Relaxed structures from a DFT study of an As dangling bond (backed by three Ga) near the interface of HfO2 on GaAs(110)

They can include metastable forms and reference structures, such as a clean host or a free molecule. Learned potentials proposed many of the starting structures, and made any amorphous part.

A reaction's end (As48Ga48H5Hf39O78, net moment 1 μB), relaxed in HSE06:
218
Lattice="11.3358 0 0 0 12.0234 0 -0.0142 0.5917 27.5038" pbc="T T T"
As 7.049 0.113 0.015
Ga 8.201 2.276 0.098
As 1.245 0.111 0.307
As 6.898 4.379 0.288
Ga 2.833 2.046 0.439
As 1.335 4.039 0.445
Ga 8.697 10.374 0.477
Ga 8.513 6.161 0.634
Ga 2.653 10.156 0.574
As 1.284 8.083 0.724
As 7.339 8.313 0.655
Ga 2.628 6.035 0.796
Ga 5.857 0.19 2.216
As 9.812 2.181 2.212
Ga 0.018 0.236 2.407
As 4.308 2.12 2.421
Ga 5.67 4.175 2.416
As 4.315 10.246 2.374
Ga 11.318 4.082 2.464
As 4.327 6.21 2.503
Ga 5.706 8.243 2.506
As 9.964 6.139 2.57
As 9.962 10.254 2.558
Ga 11.259 8.205 2.708
Ga 8.533 2.16 4.337
As 1.441 0.217 4.43
As 7.092 0.174 4.373
Ga 2.933 2.161 4.448
As 1.477 4.153 4.416
As 7.091 4.152 4.429
Ga 2.885 10.245 4.406
Ga 2.871 6.186 4.489
Ga 8.488 6.157 4.512
As 7.115 8.2 4.502
Ga 8.511 10.223 4.514
As 1.485 8.213 4.558
Ga 5.713 0.176 6.403
As 9.941 2.185 6.389
Ga 0.05 4.171 6.409
As 4.271 10.215 6.438
Ga 0.043 0.192 6.461
As 4.29 2.169 6.481
Ga 5.703 4.166 6.456
As 4.293 6.184 6.493
As 9.961 6.183 6.47
Ga 0.045 8.194 6.537
Ga 5.69 8.204 6.485
As 9.969 10.203 6.493
Ga 8.557 2.178 8.443
As 1.475 4.185 8.398
As 7.149 12.188 8.398
As 1.426 0.186 8.499
Ga 2.874 2.161 8.485
As 7.12 4.179 8.457
Ga 2.896 6.181 8.515
Ga 8.538 6.181 8.467
As 1.472 8.188 8.525
As 7.127 8.206 8.471
Ga 2.87 10.215 8.464
Ga 8.579 10.185 8.513
Ga 0.087 4.18 10.394
Ga 5.749 12.19 10.405
As 4.29 2.148 10.482
As 9.973 2.208 10.47
Ga 5.69 4.155 10.461
As 4.316 6.202 10.522
As 9.94 6.16 10.465
Ga 0.059 8.122 10.532
Ga 5.7 8.224 10.464
As 4.253 10.22 10.477
As 10.013 10.169 10.521
Ga 0.047 12.212 10.559
As 1.585 4.162 12.312
As 7.333 12.213 12.308
Ga 8.417 6.207 12.4
Ga 8.616 2.293 12.543
As 7.071 4.184 12.466
As 1.475 8.067 12.538
As 7.058 8.237 12.473
Ga 8.612 10.115 12.543
Ga 2.738 10.153 12.457
Ga 2.953 2.12 12.575
Ga 3.022 6.116 12.645
As 1.428 12.216 12.601
Ga 5.621 12.02 13.946
Ga 0.063 4.396 14.165
As 9.732 6.18 14.413
Ga 11.229 8.114 14.415
As 4.094 10.176 14.397
Ga 5.715 4.145 14.538
Ga 5.654 8.244 14.514
As 4.364 2.05 14.557
As 10.04 2.392 14.563
As 9.962 10.165 14.607
Ga 11.202 12.289 14.573
As 4.331 6.177 14.731
H 8.424 11.944 15.324
O 1.226 5.144 15.363
H 8.538 0.628 15.57
H 6.591 8.48 15.742
O 6.254 11.503 15.667
O 7.016 4.152 15.965
O 0.415 8.037 16.313
O 0.142 0.627 16.49
Hf 8.332 5.628 16.745
Hf 4.352 11.877 16.651
Hf 1.561 6.275 16.831
O 8.66 7.898 17.198
Hf 10.235 9.071 17.328
O 5.888 1.223 17.409
O 9.01 3.835 17.38
O 6.526 6.311 17.442
Hf 7.238 11.659 17.369
O 3.095 1.193 17.484
Hf 10.367 2.322 17.476
O 2.719 10.738 17.491
Hf 6.932 2.901 17.634
O 3.231 7.489 17.631
O 8.534 1.337 17.732
O 2.887 4.928 17.691
O 8.974 10.671 17.769
O 5.085 3.797 17.866
O 5.348 10.535 17.89
O 0.195 5.552 18
Hf 4.633 5.942 18.017
O 1.063 2.497 18.149
Hf 1.298 12.211 18.061
Hf 3.184 3.034 18.376
Hf 3.677 9.29 18.51
O 0.022 10.453 18.701
O 8.711 5.983 18.752
Hf 7.413 7.584 18.926
O 10.636 7.949 19.047
O 10.815 0.993 19.07
O 5.259 7.769 19.236
O 7.27 11.803 19.457
Hf 10.543 5.909 19.637
Hf 9.355 11.738 19.556
O 7.135 3.24 19.677
O 10.434 3.567 19.729
O 2.123 9.075 19.875
O 7.66 9.289 19.867
O 1.921 0.723 19.988
O 4.316 2.167 20.049
O 2.224 3.779 20.033
O 4.886 5.25 19.993
O 4.154 10.375 20.249
Hf 0.686 2.449 20.398
Hf 0.131 9.171 20.378
Hf 6.249 10.506 20.596
O 7.223 6.839 20.826
O 8.952 1.282 20.948
Hf 8.769 3.425 20.922
Hf 5.507 3.471 20.971
O 0.647 6.385 21.046
O 10.098 10.634 21.078
Hf 3.469 0.608 21.246
O 9.368 5.33 21.235
Hf 5.239 6.829 21.254
O 3.27 7.085 21.459
Hf 2.254 5.172 21.564
O 5.412 12.131 21.579
O 10.038 8.078 21.682
Hf 3.098 9.18 21.759
O 5.268 8.846 21.878
O 0.159 1.308 22.067
O 0.907 3.701 22.118
O 7.198 4.346 22.124
O 1.117 8.935 22.241
O 4.086 4.282 22.254
O 7.496 10.856 22.314
O 2.891 1.871 22.616
Hf 8.147 6.276 22.582
O 3.045 11.082 22.581
O 5.913 2.328 22.713
Hf 9.172 9.603 22.728
Hf 9.667 0.919 22.842
O 9.3 3.004 22.846
Hf 0.176 7.261 23.055
O 5.856 6.524 23.179
O 7.727 8.285 23.333
O 1.76 5.914 23.381
Hf 6.249 12.278 23.375
O 9.964 6.078 23.623
Hf 0.958 2.413 23.729
O 10.011 11.163 23.789
Hf 5.795 8.668 23.905
O 7.898 1.144 24.021
Hf 4.212 3.047 23.971
Hf 7.576 3.188 23.998
O 3.518 8.853 23.951
O 10.229 8.619 24.18
O 5.53 10.62 24.299
O 4.596 0.964 24.493
O 7.793 5.328 24.481
O 10.715 1.458 24.594
Hf 3.419 11.396 24.563
O 1.71 12.439 24.68
O 2.41 3.231 24.845
O 3.991 5.053 24.791
O 0.169 4.25 24.904
O 5.909 3.551 25.017
Hf 5.802 5.698 25.184
O 0.864 7.296 25.167
Hf 2.013 5.263 25.28
O 0.937 9.882 25.344
Hf 9.796 5.1 25.37
Hf 11.287 11.682 25.385
O 5.686 7.637 25.556
Hf 2.53 8.552 25.667
O 8.8 3.38 25.788
Hf 10.716 8.585 26.073
O 3.401 10.323 26.318
O 3.091 6.785 26.421
O 9.73 6.787 26.573
O 9.996 10.445 26.598
H 3.889 2.61 26.798
H 6.426 8.837 26.963

A reaction's end (As48Ga48H5Hf39O78, net moment 1 μB), relaxed in HSE06:
218
Lattice="11.3358 0 0 0 12.0234 0 -0.0142 0.5917 27.5038" pbc="T T T"
As 7.042 0.112 0.002
Ga 8.205 2.268 0.111
As 1.239 0.104 0.307
As 6.893 4.369 0.287
Ga 2.823 2.043 0.439
As 1.317 4.037 0.438
Ga 8.688 10.371 0.476
Ga 8.498 6.16 0.629
Ga 2.651 10.152 0.576
As 1.283 8.077 0.723
As 7.327 8.315 0.651
Ga 2.62 6.026 0.798
Ga 5.84 0.188 2.202
As 9.803 2.179 2.196
Ga 0.004 0.231 2.404
As 4.289 2.118 2.42
Ga 5.649 4.174 2.411
As 4.301 10.245 2.375
Ga 11.298 4.087 2.461
As 4.311 6.21 2.504
Ga 5.69 8.243 2.504
As 9.943 6.141 2.565
As 9.946 10.252 2.557
Ga 11.241 8.203 2.703
Ga 8.503 2.162 4.305
As 1.418 0.217 4.429
As 7.067 0.175 4.356
Ga 2.907 2.164 4.446
As 1.454 4.157 4.41
As 7.065 4.152 4.421
Ga 2.857 10.246 4.402
Ga 2.845 6.192 4.486
Ga 8.459 6.159 4.505
As 7.092 8.202 4.5
Ga 8.485 10.227 4.511
As 1.458 8.215 4.555
As 9.915 2.189 6.339
Ga 5.676 0.181 6.379
Ga 0.015 4.183 6.396
Ga 5.667 4.177 6.445
As 4.238 10.218 6.432
Ga 0.007 0.198 6.455
As 4.258 2.174 6.479
As 4.265 6.192 6.487
As 9.923 6.188 6.464
Ga 0.002 8.202 6.528
Ga 5.657 8.215 6.479
As 9.932 10.209 6.497
Ga 8.499 2.193 8.352
As 1.442 4.2 8.383
As 7.074 4.188 8.449
Ga 2.819 10.225 8.447
As 7.099 12.196 8.375
As 1.391 0.193 8.495
Ga 2.828 2.177 8.476
Ga 2.852 6.204 8.498
Ga 8.489 6.197 8.455
As 1.429 8.197 8.512
As 7.081 8.217 8.475
Ga 8.529 10.202 8.513
As 9.952 2.22 10.335
Ga 0.042 4.215 10.364
Ga 5.616 4.188 10.441
As 9.906 6.185 10.447
Ga 5.656 12.207 10.352
As 4.22 2.17 10.489
As 4.257 6.224 10.515
Ga 0.026 8.151 10.524
Ga 5.637 8.256 10.459
As 4.18 10.233 10.472
As 9.978 10.177 10.531
Ga -0.001 12.229 10.547
As 7.238 12.217 12.238
Ga 8.469 2.303 12.251
As 1.509 4.197 12.319
As 7.005 4.217 12.446
Ga 8.36 6.236 12.35
As 1.431 8.114 12.55
As 7.007 8.255 12.468
Ga 2.699 10.208 12.483
Ga 8.537 10.161 12.51
Ga 2.893 2.164 12.592
Ga 2.973 6.157 12.639
As 1.354 12.251 12.636
Ga 5.577 12.125 13.922
Ga 11.319 4.521 14.142
As 10.003 2.389 14.189
As 9.639 6.241 14.402
Ga 11.166 8.154 14.425
As 4.091 10.236 14.404
Ga 5.678 4.175 14.544
Ga 5.609 8.277 14.512
As 4.294 2.101 14.588
Ga 11.159 12.326 14.63
As 4.275 6.203 14.75
As 9.728 10.348 14.742
H 8.979 2.449 15.297
O 1.133 5.053 15.441
H 8.637 11.406 15.509
O 6.291 11.638 15.617
H 6.572 8.5 15.73
O 7.017 4.147 15.969
O 0.414 8.02 16.303
O 0.119 0.774 16.509
Hf 8.331 5.633 16.744
Hf 4.392 11.902 16.659
Hf 1.592 6.253 16.825
O 8.684 7.891 17.211
O 9.075 3.842 17.313
Hf 7.325 11.667 17.287
O 5.911 1.213 17.448
Hf 10.276 9.046 17.365
O 3.112 1.195 17.51
O 6.539 6.318 17.451
O 2.731 10.753 17.5
Hf 6.939 2.889 17.633
O 8.569 1.34 17.662
Hf 10.418 2.365 17.651
O 2.914 4.921 17.696
O 3.25 7.491 17.651
O 5.375 10.51 17.825
O 9.012 10.623 17.834
O 5.111 3.798 17.882
Hf 4.65 5.951 18.032
O 0.269 5.562 18.068
Hf 1.318 12.216 18.069
O 1.105 2.484 18.219
Hf 3.224 3.032 18.398
Hf 3.712 9.306 18.494
O 8.738 5.971 18.749
O 0.085 10.435 18.697
Hf 7.441 7.584 18.939
O 10.828 0.955 19.12
O 10.655 7.947 19.076
O 5.293 7.77 19.246
O 7.295 11.788 19.424
Hf 9.354 11.696 19.592
O 7.168 3.228 19.674
O 10.434 3.478 19.679
Hf 10.564 5.933 19.656
O 2.164 9.075 19.887
O 7.702 9.273 19.912
O 1.94 0.691 19.999
O 4.91 5.246 20.002
O 4.348 2.158 20.056
O 2.263 3.77 20.059
O 4.199 10.379 20.233
Hf 0.736 2.425 20.445
Hf 0.179 9.169 20.397
Hf 6.287 10.515 20.59
O 7.258 6.812 20.827
Hf 8.788 3.396 20.937
O 8.952 1.257 20.969
Hf 5.536 3.467 20.98
O 0.677 6.383 21.061
O 10.143 10.613 21.094
Hf 3.503 0.594 21.248
O 9.413 5.288 21.236
Hf 5.271 6.829 21.259
O 3.3 7.072 21.47
Hf 2.282 5.171 21.577
O 5.444 12.123 21.587
O 10.065 8.055 21.688
Hf 3.133 9.172 21.759
O 5.292 8.842 21.882
O 0.17 1.293 22.088
O 0.912 3.696 22.124
O 7.228 4.33 22.125
O 4.112 4.269 22.261
O 1.15 8.924 22.251
O 7.537 10.864 22.314
O 2.898 1.864 22.599
Hf 8.177 6.257 22.587
O 3.073 11.071 22.576
O 5.936 2.317 22.717
Hf 9.193 9.582 22.734
Hf 9.674 0.896 22.864
O 9.32 2.985 22.86
Hf 0.2 7.25 23.071
O 5.883 6.51 23.178
O 7.746 8.27 23.331
O 1.783 5.9 23.393
Hf 6.27 12.268 23.387
O 9.988 6.059 23.627
Hf 0.959 2.408 23.749
O 10.026 11.143 23.8
Hf 5.811 8.654 23.912
O 7.914 1.133 24.042
Hf 4.229 3.034 23.973
Hf 7.6 3.177 24.016
O 3.538 8.848 23.959
O 10.248 8.603 24.183
O 5.555 10.607 24.304
O 4.605 0.951 24.486
O 7.815 5.316 24.484
O 10.724 1.442 24.61
Hf 3.43 11.381 24.566
O 1.725 12.428 24.679
O 2.428 3.217 24.843
O 4.009 5.039 24.8
O 0.185 4.228 24.902
O 5.925 3.536 25.018
Hf 5.819 5.683 25.193
O 0.876 7.281 25.175
Hf 2.032 5.249 25.293
O 0.95 9.868 25.344
Hf 9.818 5.088 25.383
Hf 11.303 11.667 25.4
O 5.699 7.621 25.557
Hf 2.542 8.542 25.675
O 8.816 3.374 25.795
Hf 10.724 8.573 26.084
O 3.411 10.315 26.32
O 3.103 6.773 26.425
O 9.731 6.782 26.572
O 10.002 10.431 26.602
H 3.879 2.608 26.797
H 6.413 8.853 26.96
